Relaxed point defects in Zn2SiO4 (Pnma)

Each is one defect in a periodic cell, named by the atoms that it adds and removes. Nearby atoms may have rearranged, and its site needn't be the most stable one. Unless it was free, the lattice is the bulk crystal's, which may come from another functional.

V in place of one Zn atom (O64Si16VZn31, charge +3), loosely relaxed in r2SCAN:
112
Lattice="0 -6.6572 -10.1281 0 6.6572 -10.1281 10.2786 -6.6572 0" pbc="T T T"
Si 9.285 -5.074 -18.597
Zn 6.794 -3.358 -18.619
O 1.158 -1.47 -18.502
O 9.21 -5.021 -16.987
Zn 3.602 -3.343 -16.883
Si 0.941 -1.61 -16.771
O 6.848 -3.01 -16.695
O 4.553 -1.668 -16.589
Zn 3.611 -0.035 -16.552
O 9.651 -8.309 -16.453
O 1.706 -2.957 -16.343
O 1.678 -0.268 -16.246
Zn 8.701 -3.332 -16.059
Si 6.121 -1.679 -16.091
Zn 8.642 -6.655 -16.034
O 4.031 -4.996 -15.98
O 6.257 -1.677 -14.467
Si 4.216 -4.976 -14.364
Zn 1.596 -3.335 -14.371
Zn 1.568 0.063 -14.252
O 8.642 -6.319 -14.122
O 8.602 -3.643 -14.133
O 0.632 1.725 -13.958
O 5.758 -5.001 -13.852
O 3.466 -3.64 -13.792
O 3.468 0.349 -13.755
O 3.463 -6.302 -13.75
Zn 6.722 -0.005 -13.556
Zn 6.778 -6.653 -13.54
Si 9.339 -4.964 -13.524
Zn 6.736 -3.328 -13.54
O 1.138 -1.664 -13.448
Zn 3.878 -6.624 -11.933
O 9.139 -4.976 -11.904
Zn 3.496 -3.308 -11.885
Si 0.913 -1.665 -11.827
Zn 3.546 -0.011 -11.814
Si 0.889 4.939 -11.736
O 6.813 -9.667 -11.599
O 6.772 -6.976 -11.595
O 6.768 -3.026 -11.603
O 6.746 -0.353 -11.615
O 4.511 -8.322 -11.382
O 9.634 -8.307 -11.366
O 4.466 -1.694 -11.448
O 9.63 -1.658 -11.287
O 1.619 -3.037 -11.235
O 1.676 -0.36 -11.207
O 1.698 3.679 -11.141
Zn 8.69 -9.981 -11.048
Si 6.107 -8.338 -10.984
Zn 8.662 -6.646 -11.004
Zn 8.607 -3.347 -10.978
Si 6.035 -1.694 -11.008
Zn 8.571 0.007 -11.045
O 1.641 -7.032 -10.895
O 3.925 -4.996 -10.886
O 3.988 1.664 -10.896
O 6.313 -8.342 -9.367
O 6.229 -1.708 -9.384
Si 4.175 -4.931 -9.29
Zn 1.652 -3.171 -9.332
Zn 1.603 -0.002 -9.283
Si 4.223 1.662 -9.279
Zn 1.666 3.148 -9.3
V 1.642 -6.678 -9.21
O 8.721 -10.363 -9.105
O 8.591 -6.319 -9.075
O 8.587 0.266 -9.083
O 8.59 -3.653 -9.049
O 0.676 -5.241 -8.923
O 0.603 1.643 -8.905
O 5.681 -5.052 -8.769
O 5.788 1.658 -8.834
O 3.267 -6.303 -8.707
O 3.461 0.349 -8.676
O 3.496 3.02 -8.688
O 3.384 -3.693 -8.627
Si 9.312 -4.995 -8.456
Zn 6.683 -0.047 -8.472
Zn 6.771 -6.684 -8.443
Zn 6.728 -3.351 -8.44
O 1.107 -1.651 -8.337
O 9.137 -4.989 -6.837
Zn 3.542 -0.005 -6.753
Zn 3.526 -3.282 -6.681
Si 0.928 -1.649 -6.707
O 6.82 -6.977 -6.525
O 6.801 -3.006 -6.525
O 6.815 -0.332 -6.543
O 4.521 -1.653 -6.408
O 9.651 -8.314 -6.248
O 1.658 -2.986 -6.111
O 1.679 -0.32 -6.133
Zn 8.682 -6.651 -5.912
Zn 8.654 -3.336 -5.918
Si 6.08 -1.662 -5.937
O 4.023 -4.95 -5.807
O 6.271 -1.652 -4.314
Si 4.209 -4.952 -4.172
Zn 1.602 -3.274 -4.179
Zn 1.595 0.045 -4.229
O 8.604 -6.326 -3.984
O 8.619 -3.643 -3.987
O 0.624 1.684 -3.877
O 5.764 -4.979 -3.719
O 3.464 -3.62 -3.594
Si 9.34 -4.99 -3.406
Zn 6.749 -3.322 -3.411
O 1.209 -1.573 -3.174
O 9.188 -5.011 -1.774
Zn 3.582 -3.328 -1.68

V in place of one Zn atom (O64Si16VZn31, charge -1, atomic moments summing to 3.2 μB), loosely relaxed in r2SCAN:
112
Lattice="0 -6.6572 -10.1281 0 6.6572 -10.1281 10.2786 -6.6572 0" pbc="T T T"
O 8.762 -6.289 -19.193
Zn 6.663 -3.318 -18.575
O 1.157 -1.84 -18.464
O 9.104 -4.955 -16.963
Zn 3.551 -3.351 -16.86
Si 0.946 -1.752 -16.856
O 6.786 -2.996 -16.646
O 4.503 -1.665 -16.519
O 9.658 -8.357 -16.409
O 1.64 -0.353 -16.342
O 1.7 -3.038 -16.206
Zn 8.717 -6.666 -16.069
Si 6.064 -1.657 -16.052
Zn 8.656 -3.296 -16.035
O 4.016 -5.011 -15.927
O 6.256 -1.66 -14.43
Zn 1.587 0.007 -14.395
Si 4.197 -5 -14.303
Zn 1.605 -3.339 -14.283
O 8.607 -6.33 -14.141
O 8.597 -3.651 -14.112
O 0.613 1.667 -14.023
O 5.763 -5.001 -13.855
O 3.452 0.319 -13.766
O 3.45 -6.316 -13.691
O 3.486 -3.645 -13.727
Zn 6.743 -6.66 -13.528
Si 9.334 -4.995 -13.543
Zn 6.727 -3.335 -13.521
Zn 6.734 0.007 -13.516
O 1.115 -1.639 -13.44
O 9.155 -5.009 -11.919
Zn 3.577 -3.309 -11.802
Si 0.946 -1.637 -11.816
Zn 3.549 0 -11.833
Si 0.946 4.948 -11.775
Zn 3.495 -6.659 -11.749
O 6.797 -9.652 -11.601
O 6.811 -6.986 -11.594
O 6.811 -3.004 -11.593
O 6.847 -0.325 -11.586
O 4.504 -8.323 -11.478
O 4.541 -1.643 -11.449
O 9.668 -8.315 -11.338
O 9.659 -1.697 -11.322
O 1.702 -2.962 -11.231
O 1.679 -0.303 -11.221
O 1.671 3.586 -11.232
O 1.665 -7.057 -11.133
Zn 8.664 -9.961 -10.996
Si 6.063 -8.316 -11.01
Zn 8.677 -6.664 -10.987
Zn 8.675 -3.351 -10.992
Si 6.106 -1.657 -10.996
Zn 8.721 -0.004 -11.011
O 4.011 -4.978 -10.884
O 4.038 1.648 -10.893
O 6.225 -8.315 -9.383
O 6.324 -1.662 -9.377
Si 4.176 -4.973 -9.26
Zn 1.667 -3.199 -9.294
Zn 1.621 0.013 -9.288
Si 4.238 1.624 -9.271
Zn 1.647 3.238 -9.306
O 8.514 -10.266 -9.067
V 1.382 -6.607 -9.129
O 8.591 -6.349 -9.056
O 8.591 -3.686 -9.063
O 0.613 -4.738 -8.852
O 0.609 1.632 -8.932
O 5.737 -5.018 -8.787
O 5.803 1.621 -8.82
O 3.386 -6.271 -8.668
O 3.507 -3.597 -8.682
O 3.489 0.3 -8.677
O 3.514 2.957 -8.663
Zn 6.727 -6.667 -8.455
Si 9.329 -5.015 -8.467
Zn 6.723 -3.356 -8.465
Zn 6.846 -0.002 -8.481
Si 9.328 -11.527 -8.448
O 1.123 -1.603 -8.33
Zn 3.54 -6.668 -6.759
O 9.149 -5.007 -6.843
Zn 3.547 -3.31 -6.739
Si 0.942 -1.636 -6.709
Zn 3.542 -0.002 -6.736
O 6.854 -0.348 -6.554
O 6.801 -6.983 -6.518
O 6.803 -3.018 -6.534
O 4.531 -1.652 -6.395
O 9.658 -8.309 -6.249
O 1.683 -2.974 -6.135
O 1.678 -0.308 -6.108
Si 6.096 -1.665 -5.951
Zn 8.668 -6.657 -5.913
Zn 8.667 -3.346 -5.928
O 3.994 -4.994 -5.839
O 6.284 -1.662 -4.327
Si 4.189 -4.999 -4.217
Zn 1.595 -3.325 -4.207
Zn 1.594 0.005 -4.179
O 8.604 -6.328 -3.981
O 8.595 -3.657 -3.995
O 5.75 -4.999 -3.751
O 0.617 1.666 -3.838
O 3.464 -3.664 -3.618
Si 9.33 -4.986 -3.396
Zn 6.724 -3.333 -3.404
O 1.135 -1.665 -3.271
O 9.147 -4.974 -1.772
Zn 3.555 -3.342 -1.684

V in place of one Zn atom (O64Si16VZn31, atomic moments summing to 2.7 μB), loosely relaxed in r2SCAN:
112
Lattice="0 -6.6572 -10.1281 0 6.6572 -10.1281 10.2786 -6.6572 0" pbc="T T T"
O 8.698 -6.286 -19.21
Zn 6.678 -3.316 -18.581
O 1.166 -1.798 -18.459
O 9.107 -4.962 -16.977
Zn 3.542 -3.347 -16.86
Si 0.951 -1.731 -16.846
O 6.797 -2.998 -16.652
O 4.507 -1.672 -16.517
O 9.661 -8.344 -16.41
O 1.656 -0.346 -16.314
O 1.689 -3.035 -16.21
Zn 8.703 -6.662 -16.074
Si 6.069 -1.664 -16.056
Zn 8.664 -3.305 -16.044
O 4.015 -5.004 -15.933
O 6.266 -1.664 -14.435
Zn 1.596 0.004 -14.366
Si 4.201 -5 -14.309
Zn 1.605 -3.344 -14.289
O 8.612 -6.328 -14.145
O 8.605 -3.655 -14.121
O 0.622 1.663 -14.009
O 5.767 -5 -13.861
O 3.459 -6.323 -13.704
O 3.481 -3.656 -13.721
O 3.461 0.323 -13.746
Zn 6.751 -6.657 -13.532
Si 9.339 -4.995 -13.542
Zn 6.735 -3.337 -13.524
Zn 6.731 0.007 -13.528
O 1.131 -1.65 -13.43
O 9.147 -5.002 -11.919
Zn 3.518 -6.664 -11.772
Zn 3.559 -3.319 -11.797
Si 0.945 -1.644 -11.808
Zn 3.547 -0.01 -11.814
Si 0.946 4.957 -11.778
O 6.801 -9.65 -11.607
O 6.809 -6.986 -11.601
O 6.82 -3 -11.597
O 6.825 -0.325 -11.598
O 4.505 -8.327 -11.469
O 4.532 -1.659 -11.445
O 9.662 -8.311 -11.346
O 9.66 -1.674 -11.318
O 1.689 -2.975 -11.219
O 1.68 -0.314 -11.21
O 1.665 3.599 -11.22
O 1.68 -7.046 -11.147
Zn 8.665 -9.958 -11.004
Si 6.067 -8.317 -11.011
Zn 8.674 -6.659 -10.989
Zn 8.684 -3.339 -10.992
Si 6.099 -1.662 -11
Zn 8.689 -0.001 -11.018
O 3.999 -4.988 -10.878
O 4.022 1.649 -10.886
O 6.238 -8.312 -9.386
O 6.315 -1.66 -9.381
Si 4.186 -4.981 -9.256
Zn 1.653 -3.226 -9.284
Zn 1.613 0.011 -9.28
Si 4.223 1.636 -9.264
Zn 1.633 3.255 -9.293
V 1.452 -6.601 -9.156
O 8.53 -10.26 -9.071
O 8.589 -6.34 -9.061
O 8.601 -3.673 -9.065
O 0.596 -4.791 -8.886
O 0.611 1.636 -8.927
O 5.75 -5.001 -8.8
O 5.787 1.638 -8.814
O 3.427 -6.295 -8.651
O 3.49 -3.623 -8.667
O 3.481 0.308 -8.668
O 3.498 2.972 -8.663
Si 9.31 -11.549 -8.466
Zn 6.726 -6.661 -8.459
Si 9.329 -5.009 -8.469
Zn 6.735 -3.345 -8.465
Zn 6.807 0.004 -8.478
O 1.131 -1.618 -8.332
O 9.139 -5.002 -6.846
Zn 3.548 -6.67 -6.732
Zn 3.546 -3.314 -6.732
Si 0.943 -1.643 -6.711
Zn 3.542 -0.003 -6.731
O 6.843 -0.342 -6.554
O 6.801 -6.987 -6.524
O 6.811 -3.01 -6.537
O 4.529 -1.657 -6.397
O 9.658 -8.312 -6.255
O 1.68 -2.982 -6.132
O 1.678 -0.314 -6.11
Si 6.095 -1.664 -5.951
Zn 8.67 -6.659 -5.919
Zn 8.675 -3.337 -5.928
O 3.993 -4.993 -5.826
O 6.285 -1.661 -4.328
Si 4.192 -4.995 -4.204
Zn 1.598 -3.328 -4.205
Zn 1.596 0.001 -4.183
O 8.6 -6.325 -3.988
O 8.602 -3.657 -3.998
O 0.62 1.66 -3.838
O 5.756 -4.993 -3.749
O 3.464 -3.661 -3.607
Si 9.332 -4.988 -3.399
Zn 6.73 -3.329 -3.408
O 1.133 -1.669 -3.273
O 9.142 -4.977 -1.776
Zn 3.547 -3.341 -1.675

V in place of one Zn atom (O64Si16VZn31, charge +2, atomic moments summing to 0.9 μB), loosely relaxed in r2SCAN:
112
Lattice="0 -6.6572 -10.1281 0 6.6572 -10.1281 10.2786 -6.6572 0" pbc="T T T"
Si 9.305 -5.035 -18.613
Zn 6.767 -3.344 -18.623
O 1.225 -1.573 -18.5
O 9.201 -5.006 -16.999
Zn 3.596 -3.347 -16.865
Si 0.955 -1.637 -16.809
O 6.834 -3.006 -16.696
Zn 3.597 -0.012 -16.689
O 4.542 -1.665 -16.568
O 9.66 -8.319 -16.472
O 1.708 -2.97 -16.301
O 1.668 -0.279 -16.275
Zn 8.67 -6.658 -16.05
Zn 8.691 -3.33 -16.067
Si 6.11 -1.672 -16.092
O 4.006 -5.002 -15.943
O 6.269 -1.674 -14.469
Si 4.2 -4.99 -14.324
Zn 1.601 -3.329 -14.343
Zn 1.586 0.049 -14.292
O 8.631 -6.321 -14.136
O 8.601 -3.648 -14.142
O 0.629 1.708 -13.98
O 5.756 -5.003 -13.854
O 3.444 -6.311 -13.713
O 3.464 -3.65 -13.746
O 3.466 0.342 -13.74
Zn 6.725 -0.003 -13.556
Zn 6.764 -6.653 -13.534
Si 9.339 -4.973 -13.538
Zn 6.733 -3.334 -13.547
O 1.142 -1.654 -13.435
O 9.141 -4.98 -11.918
Zn 3.636 -6.667 -11.841
Zn 3.506 -3.319 -11.831
Si 0.924 -1.66 -11.813
Zn 3.54 -0.013 -11.805
Si 0.911 4.959 -11.729
O 6.801 -9.659 -11.608
O 6.797 -6.979 -11.599
O 6.783 -3.02 -11.612
O 6.769 -0.348 -11.617
O 4.504 -8.322 -11.413
O 9.641 -8.311 -11.364
O 4.484 -1.687 -11.449
O 9.642 -1.661 -11.281
O 1.632 -3.019 -11.215
O 1.672 -0.345 -11.198
O 1.689 3.662 -11.155
Zn 8.675 -9.971 -11.048
Si 6.089 -8.323 -11.002
O 1.676 -7.029 -10.968
Zn 8.676 -6.648 -11.011
Zn 8.628 -3.344 -10.988
Si 6.052 -1.689 -11.013
Zn 8.604 0 -11.041
O 3.998 1.657 -10.886
O 3.905 -5.009 -10.85
O 6.292 -8.33 -9.382
O 6.258 -1.699 -9.39
Si 4.166 -4.957 -9.251
Zn 1.624 -3.24 -9.299
Zn 1.601 0.003 -9.274
Si 4.221 1.653 -9.269
Zn 1.659 3.228 -9.269
V 1.621 -6.652 -9.187
O 8.67 -10.345 -9.108
O 8.611 -6.323 -9.079
O 8.591 -3.658 -9.059
O 8.625 0.281 -9.083
O 0.663 -5.115 -8.966
O 0.619 1.664 -8.91
O 5.697 -5.043 -8.772
O 5.79 1.649 -8.829
O 3.466 0.335 -8.668
O 3.503 3.004 -8.67
O 3.317 -6.301 -8.626
O 3.416 -3.668 -8.622
Zn 6.776 -6.675 -8.464
Si 9.328 -4.991 -8.465
Zn 6.727 -3.356 -8.452
Zn 6.718 -0.038 -8.478
O 1.118 -1.66 -8.338
O 9.142 -4.99 -6.845
Zn 3.531 -3.284 -6.683
Si 0.931 -1.654 -6.712
Zn 3.539 0 -6.743
O 6.831 -0.332 -6.55
O 6.821 -6.98 -6.539
O 6.805 -3.004 -6.534
O 4.524 -1.647 -6.399
O 9.649 -8.316 -6.261
O 1.662 -2.984 -6.103
O 1.671 -0.319 -6.135
Zn 8.682 -6.652 -5.922
Zn 8.663 -3.331 -5.929
Si 6.088 -1.658 -5.944
O 4.011 -4.962 -5.806
O 6.283 -1.653 -4.323
Si 4.201 -4.968 -4.177
Zn 1.601 -3.282 -4.167
Zn 1.589 0.035 -4.227
O 8.604 -6.325 -3.994
O 8.61 -3.645 -3.999
O 0.621 1.682 -3.871
O 5.762 -4.986 -3.729
O 3.465 -3.634 -3.591
Si 9.334 -4.986 -3.413
Zn 6.738 -3.324 -3.417
O 1.191 -1.588 -3.188
O 9.165 -5.002 -1.783
Zn 3.566 -3.338 -1.669

V in place of one Zn atom (O160Si40VZn79, charge +1, atomic moments summing to 1.9 μB), relaxed in r2SCAN:
280
Lattice="-10.2786 -6.6572 10.1281 10.2786 -6.6572 10.1281 0 6.6572 15.1922" pbc="T T T"
Si 0.95 -1.662 3.433
O -0.62 -1.665 3.827
O 1.669 -0.306 3.985
Zn -1.614 -0.007 4.196
Zn 1.61 -3.34 5.948
Zn 1.604 0.013 5.948
O -1.665 -3.652 6.108
O -1.668 0.321 6.117
O 0.624 1.664 6.262
O 3.473 -3.656 6.537
Zn -3.528 -3.331 6.713
Si -0.942 1.66 6.712
O 1.142 -1.662 6.842
O -1.143 -4.989 8.324
O -1.139 1.661 8.332
Zn 3.534 -3.326 8.472
Si 0.939 -1.661 8.468
O -3.476 -3.01 8.647
O -3.473 -0.341 8.649
O 4.512 -1.664 8.795
O -0.629 -1.662 8.906
O 1.669 -2.995 9.065
O 1.668 -0.326 9.064
Zn -1.602 -3.322 9.241
Si -4.203 -1.675 9.245
Zn -1.609 -0.005 9.248
O -6.341 -5.003 9.407
O 4.003 -4.993 9.383
O -4.003 -1.676 10.867
V -8.681 -6.631 11.031
Zn 1.612 -6.649 11.005
Si -6.09 -4.972 11.015
Si 4.207 -4.993 11.004
Zn 1.613 -3.328 10.998
Zn 1.607 0.005 10.997
O -1.667 -6.327 11.168
O 8.637 -6.344 11.174
O -1.677 -3.661 11.169
O -1.668 0.334 11.178
O -1.663 3.005 11.182
O 0.629 -4.987 11.326
O 0.632 1.67 11.335
O 5.78 -4.994 11.44
O -4.539 -5.016 11.465
O -6.879 -6.309 11.623
O 3.48 -6.328 11.602
O -6.83 -3.66 11.625
O 3.479 -3.658 11.602
O 3.469 0.332 11.602
Zn -3.51 -6.667 11.781
Zn 6.737 -6.661 11.777
Si -0.938 -4.991 11.766
Si 9.311 -4.992 11.781
Zn -3.528 -3.338 11.784
Zn 6.734 -3.321 11.774
Zn -3.535 -0.002 11.777
Si -0.937 1.667 11.775
O 1.144 -1.662 11.915
O -1.142 -4.991 13.387
O 9.147 -4.994 13.397
O -1.135 1.667 13.398
Si 0.941 -8.318 13.538
Zn 3.536 -6.659 13.532
Zn 3.532 -3.33 13.535
Si 0.942 -1.664 13.536
Zn 3.537 -0.015 13.53
Zn -6.706 -6.666 13.606
Zn -6.745 -3.303 13.563
O -3.465 -6.984 13.71
O 6.818 -6.989 13.703
O -3.473 -3.006 13.709
O 6.817 -3.001 13.703
O -3.466 -0.333 13.707
O -5.755 -8.326 13.849
O 4.517 -8.321 13.862
O -5.763 -1.657 13.865
O 4.516 -1.671 13.861
O -0.626 -8.321 13.984
O -0.626 -1.663 13.977
O -0.61 5.001 14.02
O 1.672 -6.986 14.136
O 1.669 -2.999 14.134
O 1.672 -0.329 14.135
O 1.682 3.64 14.151
Si -4.185 -8.323 14.305
Si 6.083 -8.322 14.303
Zn -1.593 -6.655 14.311
Zn -1.6 -3.325 14.309
Zn 8.672 -3.317 14.323
Si -4.194 -1.666 14.306
Si 6.083 -1.667 14.302
Zn -1.604 -0.005 14.308
Zn -1.617 3.323 14.314
O 4.001 -4.996 14.45
O -6.277 -4.982 14.451
O 4.002 1.652 14.458
O -4 -8.32 15.926
O 6.287 -8.322 15.924
O -3.993 -1.665 15.926
O 6.288 -1.668 15.923
Zn 1.595 -9.982 16.057
Zn 1.612 -6.651 16.066
Si -6.079 -4.985 16.078
Si 4.201 -4.995 16.072
Zn -8.684 -3.326 16.073
Zn 1.607 -3.334 16.064
Zn 1.61 -0.012 16.066
Si 4.205 1.657 16.078
Zn 1.622 3.276 16.069
O -1.666 -10.32 16.249
O -1.667 -6.329 16.24
O -1.666 -3.659 16.237
O 8.608 -3.663 16.244
O -1.672 0.334 16.24
O -1.658 3.007 16.246
O 0.63 -4.995 16.395
O 0.629 1.656 16.406
O -4.514 -4.988 16.516
O 5.77 -4.996 16.512
O -4.508 1.668 16.513
O 3.463 -10.312 16.666
O -6.808 -6.328 16.659
O 3.476 -6.332 16.669
O -6.815 -3.655 16.67
O 3.472 -3.662 16.668
O 3.468 0.331 16.677
O 3.476 3.002 16.671
Zn -3.537 -9.989 16.838
Zn 6.738 -6.657 16.849
Zn -3.53 -6.65 16.841
Si -0.937 -4.993 16.835
Zn -3.524 -3.33 16.845
Zn 6.742 -3.334 16.843
Zn -3.539 0.002 16.844
Zn 6.752 -0.004 16.844
Si -0.942 1.663 16.84
Zn -3.531 3.324 16.841
O 1.144 -8.322 16.987
O 1.141 -1.669 16.984
O 1.173 5.019 16.976
O -1.124 -11.652 18.472
O -1.14 -4.992 18.456
O -1.14 1.663 18.461
Zn 3.524 -9.973 18.583
Si 0.938 -8.32 18.605
Zn -6.743 -6.662 18.597
Zn 3.541 -6.658 18.598
Zn -6.746 -3.32 18.604
Zn 3.53 -3.33 18.599
Si 0.94 -1.665 18.605
Zn -6.735 -0.001 18.592
Zn 3.536 -0.018 18.605
Zn 3.565 3.309 18.605
O -3.471 -9.659 18.77
O -3.472 -6.986 18.767
O -3.469 -2.998 18.776
O 6.814 -3.004 18.772
O -3.473 -0.328 18.775
O 6.807 -0.333 18.775
O -3.467 3.658 18.77
O 4.506 -8.331 18.935
O -5.767 -1.663 18.933
O 4.515 -1.673 18.928
O -0.628 -8.317 19.047
O -0.627 -1.664 19.046
O 1.657 -9.669 19.204
O 1.678 -6.997 19.207
O -8.61 -2.992 19.209
O 1.668 -2.999 19.202
O 1.669 -0.329 19.201
O 1.691 3.67 19.194
Zn -1.61 -9.971 19.358
Si -4.199 -8.321 19.364
Zn -1.611 -6.653 19.373
Zn -1.601 -3.326 19.374
Zn 8.676 -3.327 19.376
Si -4.199 -1.664 19.373
Si 6.082 -1.671 19.368
Zn -1.607 -0.009 19.373
Zn -1.611 3.325 19.373
O -6.285 -4.992 19.512
O 3.998 -4.996 19.516
O -6.282 1.667 19.517
O 4.002 1.653 19.518
O -3.994 -8.319 20.985
O -4.001 -1.662 20.996
O 6.284 -1.669 20.99
Zn 1.615 -9.925 21.129
Zn 1.608 -6.638 21.131
Si -6.079 -4.993 21.133
Si 4.2 -4.994 21.137
Zn -8.672 -3.329 21.132
Zn 1.605 -3.327 21.132
Zn 1.607 0 21.132
Si -6.08 1.671 21.135
Si 4.2 1.661 21.141
O -1.659 -10.318 21.296
O -1.67 -6.327 21.303
O -1.669 -3.657 21.305
O -1.67 0.333 21.302
O 0.636 -11.665 21.478
O 0.627 -4.988 21.46
O 0.628 1.665 21.452
O -4.513 -4.99 21.577
O 5.768 -4.997 21.577
O -4.518 1.665 21.59
O 5.768 1.664 21.579
O 3.471 -6.33 21.735
O -6.809 -3.655 21.731
O 3.47 -3.66 21.733
O -6.817 0.336 21.735
O 3.471 0.329 21.738
Zn -3.535 -6.65 21.905
Si -0.941 -4.992 21.9
Zn -3.529 -3.332 21.904
Zn 6.744 -3.338 21.9
Zn -3.527 0.003 21.904
Zn 6.733 0 21.894
Si -0.939 1.667 21.896
O 1.139 -1.662 22.048
O 1.128 -8.307 22.055
O -9.101 -1.643 22.083
O -1.142 -4.993 23.522
Zn -6.68 -0.012 23.628
Si 0.936 -8.314 23.68
Zn 3.539 -6.65 23.666
Zn -6.722 -3.356 23.656
Zn 3.524 -3.323 23.662
Si -9.334 -1.695 23.688
Si 0.936 -1.661 23.669
Zn 3.53 -0.005 23.668
O -3.472 -6.987 23.834
O -3.47 -3.001 23.841
O 6.813 -2.996 23.831
O -3.484 -0.327 23.841
O 6.799 -0.327 23.83
O -5.773 -1.677 24.011
O 4.511 -1.667 23.998
O -0.63 -8.317 24.117
O -0.633 -1.661 24.107
O 1.662 -9.658 24.264
O 1.674 -6.987 24.274
O 1.663 -2.997 24.266
O 1.665 -0.326 24.267
Zn -1.613 -6.654 24.439
Zn -1.595 -3.329 24.439
Si -4.196 -1.67 24.439
Si 6.077 -1.667 24.431
O -8.571 -0.375 24.361
Zn -1.605 0 24.428
Zn 8.639 -0.001 24.42
O 4.001 -4.986 24.578
O -4.003 -1.668 26.061
O 6.293 -1.664 26.05
Zn 1.612 -6.648 26.203
Si 4.203 -4.987 26.199
Zn 1.605 -3.328 26.196
O -1.665 -6.329 26.371
O -1.665 -3.66 26.371
O 0.632 -4.991 26.531
O -4.509 -4.996 26.65
O 3.477 -6.324 26.795
O 3.473 -3.653 26.796
Si -0.935 -4.995 26.969
Zn -3.523 -3.339 26.974
O 1.14 -8.319 27.115
O 1.142 -1.659 27.11
O -1.139 -4.996 28.591
Si 0.939 -8.317 28.735
Zn 3.532 -3.32 28.723
O -3.46 -3.001 28.905
O -0.625 -8.319 29.185
O 1.674 -6.981 29.325
O 1.668 -2.999 29.326
Zn -1.612 -6.662 29.505
Zn -1.591 -3.329 29.507
Zn 1.602 -6.644 31.239
O -1.667 -6.333 31.444
O 0.631 -4.993 31.601
Si -0.939 -4.997 32.037

V in place of one Zn atom (O64Si16VZn31, charge +3), loosely relaxed in HSE06:
112
Lattice="0 -6.6572 -10.1281 0 6.6572 -10.1281 10.2786 -6.6572 0" pbc="T T T"
Si 9.278 -5.08 -18.6
Zn 6.8 -3.36 -18.621
O 1.16 -1.447 -18.492
O 9.211 -5.023 -16.996
Zn 3.605 -3.345 -16.879
Si 0.942 -1.602 -16.759
O 6.853 -3.008 -16.698
O 4.564 -1.672 -16.584
O 9.656 -8.306 -16.458
Zn 3.614 -0.042 -16.53
O 1.706 -2.948 -16.349
O 1.68 -0.269 -16.234
Zn 8.708 -3.33 -16.062
Si 6.129 -1.682 -16.094
Zn 8.638 -6.655 -16.041
O 4.032 -4.997 -15.974
O 6.26 -1.678 -14.476
Si 4.216 -4.974 -14.363
Zn 1.592 -3.332 -14.372
Zn 1.566 0.071 -14.238
O 8.642 -6.311 -14.129
O 8.602 -3.646 -14.137
O 0.625 1.732 -13.951
O 5.754 -5.001 -13.855
O 3.463 -3.645 -13.794
O 3.467 -6.296 -13.749
O 3.466 0.357 -13.748
Zn 6.718 -0.004 -13.561
Zn 6.781 -6.652 -13.549
Si 9.335 -4.961 -13.526
Zn 6.737 -3.328 -13.545
O 1.14 -1.662 -13.441
Zn 3.902 -6.622 -11.938
O 9.133 -4.975 -11.911
Zn 3.493 -3.305 -11.886
Si 0.915 -1.664 -11.825
Zn 3.543 -0.008 -11.807
Si 0.886 4.936 -11.73
O 6.818 -9.664 -11.604
O 6.773 -6.982 -11.603
O 6.764 -3.023 -11.607
O 6.744 -0.36 -11.619
O 4.521 -8.321 -11.378
O 9.639 -8.307 -11.372
O 4.467 -1.693 -11.446
O 9.633 -1.66 -11.285
O 1.618 -3.03 -11.233
O 1.674 -0.364 -11.204
Zn 8.695 -9.983 -11.056
Zn 8.569 0.003 -11.053
O 1.7 3.692 -11.127
Si 6.113 -8.34 -10.989
Zn 8.662 -6.648 -11.012
Zn 8.601 -3.346 -10.981
Si 6.032 -1.696 -11.013
O 1.625 -7.033 -10.871
O 3.923 -4.997 -10.886
O 3.989 1.664 -10.885
O 6.319 -8.347 -9.378
O 6.226 -1.711 -9.394
Si 4.17 -4.933 -9.295
Zn 1.655 -3.159 -9.329
Zn 1.601 0.001 -9.28
Si 4.224 1.66 -9.275
Zn 1.671 3.141 -9.292
V 1.641 -6.677 -9.204
O 8.729 -10.372 -9.111
O 8.59 -6.316 -9.082
O 8.583 -3.659 -9.053
O 8.587 0.265 -9.087
O 0.672 -5.261 -8.919
O 0.594 1.645 -8.905
O 5.668 -5.061 -8.77
O 5.786 1.656 -8.836
O 3.25 -6.301 -8.719
O 3.461 0.353 -8.673
O 3.499 3.013 -8.683
O 3.38 -3.706 -8.626
Zn 6.773 -6.689 -8.452
Si 9.307 -4.996 -8.462
Zn 6.682 -0.052 -8.476
Zn 6.722 -3.355 -8.445
O 1.111 -1.647 -8.326
O 9.135 -4.99 -6.847
Zn 3.524 -3.288 -6.678
Si 0.932 -1.647 -6.702
Zn 3.539 -0.006 -6.75
O 6.825 -6.985 -6.532
O 6.799 -3.002 -6.53
O 6.812 -0.338 -6.547
O 4.522 -1.656 -6.407
O 9.659 -8.312 -6.251
O 1.66 -2.979 -6.105
O 1.679 -0.323 -6.126
Zn 8.684 -6.651 -5.916
Zn 8.652 -3.337 -5.928
Si 6.078 -1.664 -5.941
O 4.025 -4.953 -5.794
O 6.271 -1.652 -4.324
Si 4.207 -4.95 -4.163
Zn 1.606 -3.27 -4.172
Zn 1.599 0.049 -4.222
O 8.6 -6.322 -3.988
O 8.619 -3.648 -3.995
O 0.618 1.685 -3.875
O 5.759 -4.975 -3.717
O 3.466 -3.622 -3.583
Si 9.336 -4.99 -3.413
Zn 6.751 -3.32 -3.417
O 1.219 -1.566 -3.159
O 9.185 -5.014 -1.785
Zn 3.581 -3.327 -1.667
